Relaxed structures from a DFT study of interstitial H in amorphous InGaZnO4

They can include metastable forms and reference structures, such as a clean host or a free molecule. Learned potentials proposed many of the starting structures, and made any amorphous part.

A periodic cell (Ga24HIn24O96Zn24, net moment 1 μB), relaxed in r2SCAN:
169
Lattice="12.9591 0 0 0 12.9591 0 0 0 12.9591" pbc="T T T"
O 7.594 0.417 0.151
O 10.451 0.594 0.227
Zn 1.196 10.18 0.175
O 3.344 5.747 0.268
In 5.376 6.17 0.371
Zn 11.304 9.775 0.537
In 10.258 2.627 0.582
Zn 8.785 8.274 0.793
In 12.028 6.881 0.958
O 0.479 0.925 1.112
O 2.792 9.68 1.125
Zn 11.87 12.711 1.126
O 9.658 4.494 1.25
O 7.684 6.767 1.191
O 12.658 10.945 1.297
O 6.656 2.555 1.498
In 2.533 4.296 1.562
O 10.497 8.309 1.554
In 4.374 11.018 1.564
O 3.514 12.904 1.615
O 6.105 9.572 1.67
O 8.973 11.385 1.699
Ga 7.109 0.827 1.893
O 4.002 2.923 2.025
Zn 1.668 12.633 2.092
O 5.597 5.359 2.246
O 0.826 7.018 2.218
Ga 7.365 10.796 2.325
O 0.638 3.957 2.401
O 6.193 12.265 2.439
O 10.963 2.49 2.607
In 2.282 8.377 2.625
Ga 5.632 3.555 2.66
Ga 3.689 1.328 2.827
O 11.501 5.987 2.953
Ga 7.667 6.29 2.989
O 4.15 7.686 3.036
O 8.504 0.95 3.094
In 12.914 2.037 3.058
Ga 12.593 10.907 3.249
Zn 9.859 12.471 3.208
O 11.743 12.566 3.163
In 10.189 4.315 3.302
Ga 0.406 5.571 3.27
O 1.454 11.166 3.305
O 1.941 1.258 3.48
O 2.838 5.223 3.529
O 8.138 4.605 3.642
Zn 10.642 7.85 3.634
Ga 4.583 6.006 3.821
O 4.235 10.691 3.786
In 5.526 8.999 3.893
O 7.415 9.979 3.938
O 11.889 9.392 3.973
O 5.078 1.309 4.066
O 6.342 6.96 4.126
O 8.83 7.314 4.129
Zn 5.147 12.328 4.421
O 5.376 4.109 4.454
O 1.95 8.853 4.654
Ga 2.469 10.79 4.885
In 8.067 1.029 5.057
O 12.948 1.739 5.145
O 0.534 5.466 5.09
O 9.442 12.061 5.157
Zn 7.185 4.469 5.294
Ga 1.772 1.15 5.424
O 10.854 4.065 5.364
O 3.073 12.595 5.36
Ga 7.519 7.653 5.55
Zn 8.124 10.665 5.535
In 2.435 4.741 5.597
O 11.313 7.247 5.616
O 4.048 6.259 5.71
O 6.744 12.414 5.704
In 12.904 8.925 5.787
In 4.889 2.532 5.905
O 2.779 2.695 5.862
Ga 11.842 5.492 5.931
O 0.644 10.939 5.867
O 7.087 2.613 6.019
O 6.021 8.779 6.027
Zn 11.466 2.333 6.2
In 3.052 8.062 6.335
O 9.598 1.467 6.547
O 7.131 6.009 6.549
O 8.7 8.937 6.474
O 3.405 10.145 6.563
Ga 9.949 12.572 6.86
Ga 10.276 8.02 6.951
O 1.409 0.378 7.238
O 1.171 7.91 7.156
Ga 5.367 6.003 7.341
Ga 0.171 11.904 7.301
O 4.776 0.991 7.416
O 11.45 9.369 7.36
In 3.394 12.143 7.42
O 4.852 4.181 7.488
Ga 6.344 12.781 7.476
O 11.553 12.761 7.646
Zn 8.132 2.397 7.69
O 2.107 5.081 7.695
O 12.192 5.456 7.721
O 4.322 7.457 7.995
In 5.353 9.42 7.977
O 8.729 11.706 7.959
O 12.455 2.456 8.123
O 5.326 11.463 8.143
O 9.649 6.827 8.174
Zn 8.113 5.685 8.403
Zn 8.581 9.778 8.352
O 7.16 0.962 8.641
Zn 1.398 1.741 8.624
In 0.848 6.536 8.634
Ga 3.389 4.21 8.651
O 8.409 3.831 8.846
Ga 12.192 4.073 8.884
O 0.227 11.061 8.984
O 6.284 6.073 9.123
O 7.038 9.081 9.194
Zn 11.914 9.575 9.225
Zn 11.639 0.995 9.251
O 2.996 2.535 9.269
O 2.762 12.366 9.379
In 4.903 1.542 9.527
Zn 8.549 12.945 9.596
O 9.882 1.408 9.805
O 12.303 7.647 9.799
O 9.912 9.266 9.817
O 4.119 9.457 9.789
O 10.823 4.406 10.103
In 4.031 7.425 10.134
Ga 9.402 3.153 10.228
O 0.47 4.638 10.162
O 3.898 5.181 10.187
In 10.336 7.003 10.157
Ga 1.148 12.05 10.223
O 0.367 0.819 10.406
Zn 5.946 4.656 10.393
O 1.998 7.056 10.41
Zn 7.051 7.595 10.39
O 5.962 2.792 10.722
O 8.483 6.404 10.806
In 3.889 11.217 10.808
O 5.046 12.945 10.794
H 12.151 9.984 10.889
O 8.218 11.803 11.129
Ga 9.05 10.118 11.191
Zn 0.492 7.656 11.425
In 2.215 5.1 11.535
Ga 12.054 4.804 11.631
O 1.867 11.272 11.698
O 5.46 7.598 11.758
Zn 6.411 12.42 11.93
O 8.807 3.207 11.964
O 10.793 6.181 12.196
O 7.976 9.046 12.221
In 0.67 1.933 12.251
O 11.924 3.103 12.331
O 6.576 4.847 12.305
O 10.306 10.869 12.315
Zn 6.805 2.829 12.462
O 0.389 5.851 12.519
O 5.166 10.943 12.507
O 2.111 3.302 12.596
In 8.645 5.371 12.641
Zn 6.057 9.246 12.647
O 12.848 8.68 12.852
Ga 9.157 12.285 12.928

A periodic cell (Ga24HIn24O96Zn24, net moment 1 μB), relaxed in HSE06:
169
Lattice="12.9591 0 0 0 12.9591 0 0 0 12.9591" pbc="T T T"
O 7.567 0.422 0.15
O 3.349 5.731 0.242
Zn 1.205 10.188 0.178
O 10.428 0.603 0.257
In 5.374 6.144 0.342
Zn 11.308 9.796 0.537
In 10.28 2.634 0.572
Zn 8.792 8.265 0.784
In 12.034 6.888 0.94
O 0.471 0.94 1.123
O 9.651 4.474 1.241
O 7.707 6.754 1.192
O 2.772 9.688 1.165
Zn 11.863 12.727 1.153
O 12.669 10.95 1.301
O 6.642 2.56 1.504
In 2.547 4.304 1.549
O 10.517 8.308 1.529
In 4.356 11.019 1.569
O 3.499 12.898 1.632
O 6.075 9.591 1.675
O 8.93 11.395 1.7
Ga 7.105 0.837 1.895
O 3.99 2.921 2.014
Zn 1.656 12.646 2.124
O 5.567 5.37 2.224
O 0.82 7.043 2.209
Ga 7.327 10.812 2.327
O 0.662 3.977 2.385
O 6.175 12.286 2.438
O 10.998 2.512 2.589
Ga 5.61 3.571 2.64
In 2.28 8.38 2.651
Ga 3.684 1.332 2.825
O 11.508 5.984 2.924
Ga 7.689 6.317 2.992
O 8.484 0.957 3.111
In 12.939 2.081 3.06
O 4.137 7.705 3.076
Ga 12.58 10.9 3.247
Zn 9.824 12.456 3.215
O 11.704 12.531 3.162
In 10.203 4.314 3.285
Ga 0.412 5.586 3.25
O 1.426 11.191 3.345
O 1.943 1.275 3.485
O 2.846 5.229 3.518
O 8.175 4.647 3.649
Zn 10.656 7.846 3.629
Ga 4.584 6.018 3.816
O 4.226 10.698 3.791
In 5.512 9.012 3.909
O 7.379 10.004 3.941
O 11.899 9.387 3.986
O 5.05 1.314 4.077
O 6.343 6.966 4.11
O 8.823 7.363 4.119
O 5.379 4.11 4.434
Zn 5.147 12.332 4.418
O 1.941 8.858 4.663
Ga 2.456 10.792 4.902
In 8.057 1.025 5.067
O -0.001 1.745 5.131
O 0.542 5.456 5.066
O 9.427 12.052 5.164
O 10.876 4.058 5.34
Zn 7.182 4.465 5.27
Ga 1.775 1.158 5.432
O 3.058 12.596 5.378
Ga 7.509 7.656 5.544
Zn 8.139 10.641 5.532
In 2.441 4.751 5.584
O 11.312 7.223 5.61
O 4.038 6.269 5.707
O 6.737 12.438 5.71
O 2.785 2.711 5.848
In 12.903 8.932 5.8
In 4.886 2.537 5.898
Ga 11.859 5.479 5.917
O 0.663 10.92 5.931
O 7.078 2.613 6.011
O 6.018 8.774 6.026
Zn 11.47 2.32 6.192
In 3.052 8.067 6.338
O 9.585 1.459 6.532
O 7.129 6.011 6.533
O 8.699 8.919 6.481
O 3.403 10.136 6.561
Ga 10.275 7.995 6.937
Ga 9.948 12.57 6.856
O 1.175 7.896 7.145
O 1.41 0.384 7.248
Ga 5.374 6.007 7.339
O 11.439 9.346 7.34
Ga 0.171 11.912 7.335
O 4.764 1.006 7.429
In 3.386 12.132 7.418
O 4.849 4.193 7.474
Ga 6.313 12.798 7.469
O 11.563 12.803 7.599
Zn 8.122 2.388 7.686
O 2.11 5.08 7.681
O 12.206 5.442 7.705
O 4.336 7.46 7.994
In 5.367 9.418 7.981
O 8.779 11.686 7.976
O 12.46 2.463 8.135
O 5.314 11.456 8.102
O 9.65 6.834 8.191
Zn 8.124 5.668 8.373
Zn 8.609 9.761 8.366
O 7.167 0.943 8.628
Zn 1.397 1.745 8.636
Ga 3.391 4.215 8.635
In 0.85 6.528 8.616
O 8.434 3.821 8.836
Ga 12.196 4.079 8.885
O 0.131 11.109 9.041
O 6.306 6.059 9.113
Zn 11.646 0.991 9.243
O 7.045 9.074 9.184
Zn 11.912 9.547 9.216
O 3.003 2.544 9.262
O 2.739 12.312 9.363
In 4.887 1.54 9.537
Zn 8.561 12.932 9.585
O 9.891 1.4 9.811
O 12.297 7.62 9.784
O 4.141 9.452 9.793
O 9.93 9.27 9.858
O 10.836 4.39 10.106
In 4.026 7.428 10.125
Ga 9.416 3.144 10.222
O 0.473 4.646 10.16
O 3.897 5.184 10.172
In 10.329 7.021 10.167
Ga 1.137 12.052 10.239
O 0.383 0.828 10.431
Zn 5.941 4.646 10.387
O 2.007 7.045 10.384
Zn 7.047 7.584 10.378
O 5.951 2.78 10.717
In 3.876 11.206 10.803
O 5.035 12.923 10.763
O 8.498 6.436 10.85
H 12.364 9.737 11.126
O 8.214 11.81 11.138
Ga 9.052 10.131 11.213
Zn 0.489 7.62 11.4
In 2.219 5.093 11.518
Ga 12.063 4.805 11.624
O 1.877 11.274 11.698
O 5.449 7.589 11.755
Zn 6.394 12.406 11.921
O 8.819 3.208 11.954
O 10.813 6.176 12.193
O 7.97 9.076 12.242
In 0.674 1.938 12.268
O 11.94 3.111 12.335
O 6.587 4.84 12.296
O 10.295 10.893 12.334
Zn 6.821 2.82 12.453
O 0.399 5.859 12.511
O 5.137 10.941 12.508
O 2.105 3.309 12.585
In 8.649 5.358 12.643
Zn 6.046 9.248 12.65
O 12.846 8.704 12.798
Ga 9.138 12.299 12.936

A periodic cell (Ga24HIn24O96Zn24, charge -1), relaxed in r2SCAN:
169
Lattice="12.9591 0 0 0 12.9591 0 0 0 12.9591" pbc="T T T"
O 7.501 0.466 0.05
O 10.4 0.61 0.22
Zn 1.129 10.205 0.178
O 3.378 5.825 0.267
In 5.42 6.218 0.374
Zn 11.262 9.824 0.451
In 10.277 2.644 0.592
Zn 8.772 8.317 0.803
In 12.014 6.926 0.937
O 0.431 0.947 1.223
O 7.678 6.799 1.194
O 2.704 9.725 1.174
Zn 11.788 12.76 1.215
O 9.582 4.463 1.291
O 12.599 10.96 1.312
O 6.666 2.569 1.496
O 10.493 8.367 1.548
In 4.317 11.05 1.506
In 2.587 4.382 1.58
O 5.991 9.575 1.576
O 8.874 11.394 1.568
O 3.447 12.932 1.611
Ga 7.073 0.817 1.834
O 4.043 2.986 2.031
O 0.793 7.068 2.231
Ga 7.277 10.79 2.193
Zn 1.63 12.652 2.204
O 0.665 4.048 2.345
O 5.643 5.411 2.264
O 6.125 12.265 2.352
O 10.993 2.512 2.603
Ga 5.689 3.597 2.665
In 2.283 8.377 2.654
Ga 3.72 1.372 2.787
O 11.462 5.995 2.931
Ga 7.636 6.291 2.989
O 8.435 0.92 3.067
In 0.009 2.174 3.052
O 4.152 7.699 3.064
Ga 12.486 10.878 3.233
Zn 9.686 12.332 3.21
O 11.559 12.477 3.186
In 10.152 4.299 3.329
Ga 0.351 5.616 3.259
O 1.321 11.238 3.447
O 1.997 1.315 3.493
O 2.865 5.279 3.537
O 8.09 4.596 3.64
Zn 10.662 7.835 3.674
O 4.179 10.679 3.74
In 5.537 9.029 3.847
O 7.449 9.915 3.759
Ga 4.61 6.025 3.854
O 5.096 1.321 4.048
O 8.855 7.261 4.117
O 11.882 9.381 4.075
O 6.349 7.013 4.173
Zn 4.989 12.343 4.446
O 5.389 4.151 4.454
O 1.934 8.856 4.684
Ga 2.461 10.765 4.908
In 7.914 0.949 5.021
O 0.118 2.03 5.119
O 0.513 5.448 5.066
O 9.115 11.934 5.085
Zn 7.201 4.463 5.32
Ga 1.82 1.272 5.424
O 10.811 3.981 5.361
O 3.093 12.576 5.36
Zn 7.785 10.544 5.532
In 2.419 4.789 5.587
Ga 7.601 7.654 5.55
O 4.073 6.277 5.735
O 11.357 7.171 5.652
O 6.557 12.378 5.733
O 2.846 2.782 5.83
In 4.903 2.567 5.902
Ga 11.828 5.381 5.933
In 12.932 8.957 5.878
O 7.048 2.603 6.016
O 6.276 9.048 5.993
Zn 11.45 2.062 6.157
O 0.906 10.854 6.231
In 3.044 8.045 6.376
O 11.628 12.93 6.393
O 9.44 1.37 6.498
O 8.815 8.852 6.475
O 3.583 10.072 6.526
O 7.149 6.024 6.554
Ga 9.925 12.469 6.664
Ga 10.348 7.929 6.998
O 1.479 0.534 7.195
O 1.184 7.857 7.199
Ga 0.108 12.187 7.167
O 4.684 1.038 7.437
Ga 5.402 5.987 7.375
O 11.492 9.307 7.441
In 3.275 12.075 7.414
O 4.88 4.178 7.527
Ga 6.179 12.819 7.481
Zn 8.146 2.329 7.667
O 2.149 5.114 7.689
O 12.228 5.302 7.708
O 4.419 7.494 7.982
In 5.373 9.478 7.98
O 9.017 11.64 8.02
O 12.405 2.291 8.238
O 9.691 6.738 8.207
O 5.207 11.515 8.239
Zn 8.687 9.73 8.306
Zn 8.143 5.624 8.402
O 7.145 0.889 8.624
Ga 3.385 4.204 8.655
In 0.804 6.463 8.657
Zn 1.369 1.67 8.799
O 8.435 3.766 8.825
Ga 12.193 3.952 8.91
O 12.431 12.081 8.926
O 6.33 6.05 9.129
O 7.092 9.116 9.158
O 2.991 2.546 9.309
Zn 11.909 9.553 9.303
O 2.404 11.949 9.258
Zn 11.688 0.87 9.49
In 4.916 1.608 9.521
Zn 8.605 12.889 9.514
O 9.901 1.357 9.838
O 12.281 7.524 9.818
O 4.16 9.453 9.825
O 9.939 9.209 9.865
O 10.841 4.356 10.132
In 4.027 7.43 10.12
Ga 9.417 3.11 10.226
O 0.491 4.586 10.163
O 3.912 5.187 10.188
In 10.328 6.962 10.199
Ga 0.833 11.887 10.246
Zn 7.066 7.611 10.341
H 0.083 10.139 10.312
Zn 5.952 4.671 10.433
O 2 7.055 10.405
O 0.502 0.869 10.583
O 6.029 2.793 10.711
O 4.827 0.034 10.773
O 8.466 6.41 10.841
In 3.71 11.227 10.781
O 8.141 11.801 11.082
Ga 9.016 10.124 11.159
Zn 0.488 7.698 11.399
In 2.224 5.127 11.55
Ga 12.08 4.788 11.642
O 5.482 7.594 11.717
O 1.77 11.378 11.769
Zn 6.303 12.45 11.808
O 8.829 3.211 11.961
O 10.781 6.131 12.237
O 7.95 9.084 12.229
O 10.289 10.931 12.227
O 6.574 4.832 12.336
In 0.749 1.94 12.362
O 11.979 3.113 12.4
O 5.078 10.973 12.432
Zn 6.855 2.796 12.462
O 0.395 5.882 12.504
Zn 6.007 9.295 12.543
O 2.164 3.355 12.655
In 8.642 5.365 12.662
O 12.802 8.695 12.831
Ga 9.096 12.328 12.836

A periodic cell (Ga24HIn24O96Zn24, charge -1), relaxed in HSE06:
169
Lattice="12.9591 0 0 0 12.9591 0 0 0 12.9591" pbc="T T T"
O 7.49 0.475 0.053
O 10.389 0.614 0.241
Zn 1.14 10.196 0.177
O 3.385 5.809 0.251
In 5.42 6.19 0.349
Zn 11.287 9.827 0.453
In 10.297 2.644 0.579
Zn 8.78 8.301 0.799
In 12.031 6.935 0.927
O 0.428 0.96 1.231
O 7.695 6.782 1.195
O 2.693 9.732 1.211
Zn 11.788 12.767 1.234
O 9.58 4.438 1.279
O 12.619 10.965 1.319
O 6.648 2.572 1.5
O 10.51 8.36 1.53
In 4.303 11.05 1.512
In 2.596 4.389 1.571
O 5.965 9.587 1.583
O 8.836 11.403 1.571
O 3.434 12.924 1.623
Ga 7.067 0.825 1.836
O 4.024 2.978 2.02
O 5.616 5.417 2.245
O 0.798 7.075 2.236
Ga 7.242 10.806 2.191
Zn 1.621 12.657 2.224
O 0.688 4.056 2.342
O 6.104 12.281 2.338
O 11.023 2.529 2.585
Ga 5.66 3.607 2.644
In 2.28 8.379 2.675
Ga 3.712 1.37 2.786
O 11.47 5.99 2.91
In 0.03 2.199 3.05
Ga 7.655 6.315 2.993
O 8.411 0.916 3.085
O 4.137 7.714 3.104
Ga 0.355 5.618 3.25
Ga 12.483 10.872 3.238
Zn 9.656 12.315 3.216
O 11.526 12.442 3.182
In 10.169 4.297 3.308
O 1.998 1.318 3.501
O 2.877 5.272 3.532
O 1.303 11.257 3.479
O 8.131 4.638 3.646
Zn 10.674 7.83 3.674
O 4.176 10.682 3.748
Ga 4.611 6.032 3.85
O 7.414 9.94 3.757
In 5.527 9.037 3.857
O 5.068 1.323 4.057
O 8.844 7.314 4.108
O 11.897 9.376 4.089
O 6.348 7.015 4.158
O 5.395 4.148 4.436
Zn 4.981 12.346 4.459
O 1.928 8.865 4.692
Ga 2.457 10.764 4.915
In 7.907 0.944 5.032
O 0.119 2.015 5.104
O 0.52 5.431 5.051
O 9.107 11.929 5.099
O 10.829 3.978 5.336
Zn 7.199 4.459 5.295
Ga 1.825 1.281 5.428
O 3.091 12.568 5.379
Ga 7.593 7.66 5.546
Zn 7.788 10.535 5.529
In 2.427 4.798 5.58
O 4.063 6.286 5.732
O 11.348 7.15 5.651
O 6.555 12.397 5.738
O 2.852 2.795 5.818
In 4.902 2.572 5.897
Ga 11.841 5.372 5.925
In 12.935 8.972 5.892
O 7.041 2.602 6.008
O 6.274 9.044 5.991
Zn 11.44 2.052 6.122
O 0.908 10.856 6.259
In 3.04 8.042 6.377
O 11.622 12.931 6.412
O 9.431 1.363 6.485
O 7.145 6.026 6.538
O 8.81 8.838 6.49
O 3.575 10.054 6.532
Ga 9.92 12.468 6.668
Ga 10.346 7.912 6.992
O 1.485 0.541 7.192
O 1.183 7.844 7.184
Ga 0.112 12.203 7.173
Ga 5.41 5.991 7.376
O 11.493 9.281 7.44
In 3.268 12.056 7.413
O 4.689 1.059 7.45
O 4.872 4.194 7.514
Ga 6.165 12.832 7.482
Zn 8.132 2.318 7.666
O 2.147 5.118 7.68
O 12.237 5.293 7.699
O 4.425 7.492 7.986
In 5.371 9.474 7.979
O 9.045 11.628 8.03
O 9.691 6.742 8.222
O 5.197 11.507 8.198
O 12.429 2.298 8.27
Zn 8.688 9.719 8.32
Zn 8.154 5.605 8.368
O 7.159 0.87 8.616
Ga 3.385 4.217 8.645
In 0.801 6.463 8.645
Zn 1.375 1.676 8.802
O 8.462 3.756 8.813
Ga 12.204 3.96 8.916
O 12.458 12.096 8.935
O 6.354 6.033 9.119
O 7.078 9.108 9.149
O 2.995 2.563 9.304
Zn 11.898 9.538 9.305
O 2.421 11.962 9.258
Zn 11.706 0.879 9.507
In 4.887 1.601 9.534
Zn 8.617 12.88 9.515
O 9.912 1.353 9.844
O 12.271 7.504 9.811
O 4.161 9.454 9.821
O 9.929 9.207 9.89
O 10.853 4.346 10.134
In 4.014 7.44 10.116
Ga 9.433 3.103 10.219
O 0.495 4.604 10.164
O 3.907 5.199 10.178
In 10.322 6.964 10.207
Ga 0.852 11.903 10.247
Zn 7.06 7.595 10.328
H 0.074 10.135 10.315
Zn 5.942 4.662 10.426
O 2.001 7.053 10.389
O 0.521 0.867 10.616
O 6.006 2.783 10.705
O 4.839 0.01 10.751
In 3.713 11.219 10.778
O 8.48 6.443 10.887
O 8.151 11.804 11.097
Ga 9.02 10.127 11.185
Zn 0.478 7.687 11.383
In 2.224 5.131 11.542
Ga 12.088 4.793 11.641
O 5.467 7.585 11.714
O 1.783 11.344 11.746
Zn 6.301 12.434 11.814
O 8.839 3.21 11.95
O 10.798 6.126 12.237
O 6.585 4.825 12.324
O 7.943 9.108 12.255
O 10.283 10.934 12.253
In 0.753 1.95 12.378
Zn 6.867 2.786 12.449
O 11.991 3.118 12.397
O 5.061 10.968 12.437
O 0.404 5.886 12.502
O 2.155 3.366 12.646
Zn 5.998 9.288 12.552
In 8.649 5.352 12.664
O 12.815 8.691 12.822
Ga 9.088 12.335 12.848

A periodic cell (Ga24HIn24O96Zn24, charge +1), relaxed in r2SCAN:
169
Lattice="12.9591 0 0 0 12.9591 0 0 0 12.9591" pbc="T T T"
O 7.517 0.442 0.122
O 10.392 0.62 0.243
Zn 1.158 10.174 0.25
O 3.327 5.772 0.291
In 5.361 6.186 0.387
Zn 11.255 9.809 0.496
In 10.251 2.656 0.596
Zn 8.777 8.284 0.796
In 12.013 6.92 0.961
O 0.449 0.937 1.119
O 2.786 9.694 1.136
Zn 11.828 12.743 1.123
O 7.666 6.79 1.199
O 9.645 4.519 1.261
O 12.608 10.968 1.291
O 6.656 2.577 1.522
In 2.522 4.311 1.586
O 10.485 8.347 1.554
In 4.357 11.038 1.608
O 3.486 12.916 1.632
O 6.074 9.579 1.696
O 8.934 11.407 1.677
Ga 7.082 0.838 1.884
O 3.996 2.938 2.034
Zn 1.638 12.66 2.121
O 0.807 7.039 2.225
O 5.587 5.377 2.262
Ga 7.346 10.802 2.327
O 0.618 3.976 2.413
O 6.174 12.276 2.449
O 10.943 2.51 2.625
In 2.271 8.379 2.637
Ga 5.622 3.575 2.672
Ga 3.672 1.346 2.837
O 11.48 6.014 2.955
Ga 7.648 6.307 2.998
O 8.478 0.956 3.085
In 12.89 2.058 3.075
O 4.13 7.696 3.065
Ga 12.545 10.922 3.232
Zn 9.836 12.494 3.189
O 11.717 12.592 3.159
In 10.173 4.341 3.313
Ga 0.378 5.591 3.277
O 1.405 11.186 3.326
O 1.919 1.304 3.478
O 2.827 5.229 3.549
Zn 10.62 7.865 3.635
O 8.124 4.625 3.657
Ga 4.569 6.013 3.841
O 4.216 10.713 3.815
In 5.503 9.011 3.916
O 7.384 10.004 3.949
O 11.866 9.411 3.977
O 5.057 1.317 4.081
O 6.321 6.968 4.141
O 8.805 7.339 4.143
Zn 5.197 12.335 4.388
O 5.363 4.122 4.468
O 1.93 8.873 4.664
Ga 2.431 10.801 4.898
In 8.064 1.058 5.051
O 0.521 5.486 5.099
O 12.935 1.724 5.174
O 9.45 12.083 5.151
Zn 7.175 4.488 5.309
O 3.013 12.625 5.317
Ga 1.752 1.161 5.423
O 10.851 4.069 5.374
Zn 8.162 10.671 5.515
In 2.412 4.744 5.612
O 11.293 7.247 5.607
Ga 7.478 7.658 5.565
O 4.025 6.258 5.734
O 6.758 12.431 5.703
In 12.88 8.94 5.786
In 4.878 2.549 5.905
O 2.757 2.693 5.905
Ga 11.83 5.502 5.941
O 7.076 2.627 6.03
O 5.967 8.766 6.041
O 0.668 10.933 5.971
Zn 11.441 2.334 6.201
In 3.038 8.075 6.334
O 8.645 8.953 6.485
O 9.576 1.485 6.559
O 7.108 6.019 6.573
O 3.403 10.165 6.585
Ga 10.227 8.022 6.913
Ga 9.95 12.588 6.855
O 1.16 7.955 7.186
O 1.471 0.352 7.342
O 11.368 9.414 7.268
In 3.472 12.216 7.32
O 4.805 0.989 7.409
Ga 5.342 6.011 7.354
Ga 0.167 11.909 7.385
O 4.847 4.18 7.512
Ga 6.419 12.753 7.491
O 11.568 12.84 7.604
Zn 8.124 2.425 7.694
O 2.084 5.065 7.719
O 12.178 5.495 7.734
O 4.295 7.47 8.007
In 5.32 9.432 7.986
O 8.695 11.748 7.954
O 12.462 2.496 8.138
O 5.328 11.482 8.14
O 9.623 6.857 8.177
Zn 8.086 5.711 8.432
Zn 8.546 9.793 8.355
Zn 1.373 1.872 8.55
In 0.844 6.559 8.647
O 7.142 0.983 8.679
Ga 3.38 4.203 8.67
O 8.377 3.848 8.869
Ga 12.174 4.115 8.898
H 2.489 10.675 9.01
Zn 11.802 9.523 9.141
O 12.921 11.097 9.124
Zn 11.651 1.021 9.248
O 6.245 6.097 9.152
O 6.997 9.121 9.22
O 2.557 11.635 9.2
O 3.017 2.498 9.252
In 4.989 1.586 9.496
Zn 8.578 0.019 9.609
O 9.898 1.437 9.811
O 12.285 7.704 9.815
O 9.887 9.294 9.822
O 4.031 9.446 9.807
O 10.803 4.439 10.11
In 4.041 7.393 10.141
Ga 9.39 3.179 10.24
O 0.455 4.66 10.178
O 3.882 5.162 10.211
In 10.322 7.013 10.161
Ga 0.976 11.995 10.335
O 0.414 0.811 10.415
Zn 5.944 4.664 10.42
O 1.993 7.068 10.42
Zn 7.043 7.627 10.411
O 4.846 12.932 10.739
O 5.983 2.791 10.76
O 8.464 6.415 10.801
In 3.855 11.126 10.964
O 8.151 11.832 11.116
Ga 9.011 10.151 11.183
Zn 0.485 7.672 11.433
Ga 12.039 4.823 11.647
In 2.197 5.124 11.561
O 5.445 7.625 11.776
O 1.835 11.312 11.764
Zn 6.324 12.506 11.85
O 8.804 3.231 11.976
O 10.776 6.202 12.203
O 7.966 9.06 12.222
In 0.673 1.957 12.275
O 11.913 3.111 12.324
O 6.566 4.864 12.322
O 10.28 10.926 12.275
Zn 6.82 2.85 12.502
O 0.371 5.877 12.531
O 2.108 3.325 12.615
In 8.634 5.395 12.65
O 5.193 10.979 12.554
Zn 6.063 9.252 12.691
O 12.81 8.718 12.829
Ga 9.1 12.315 12.91
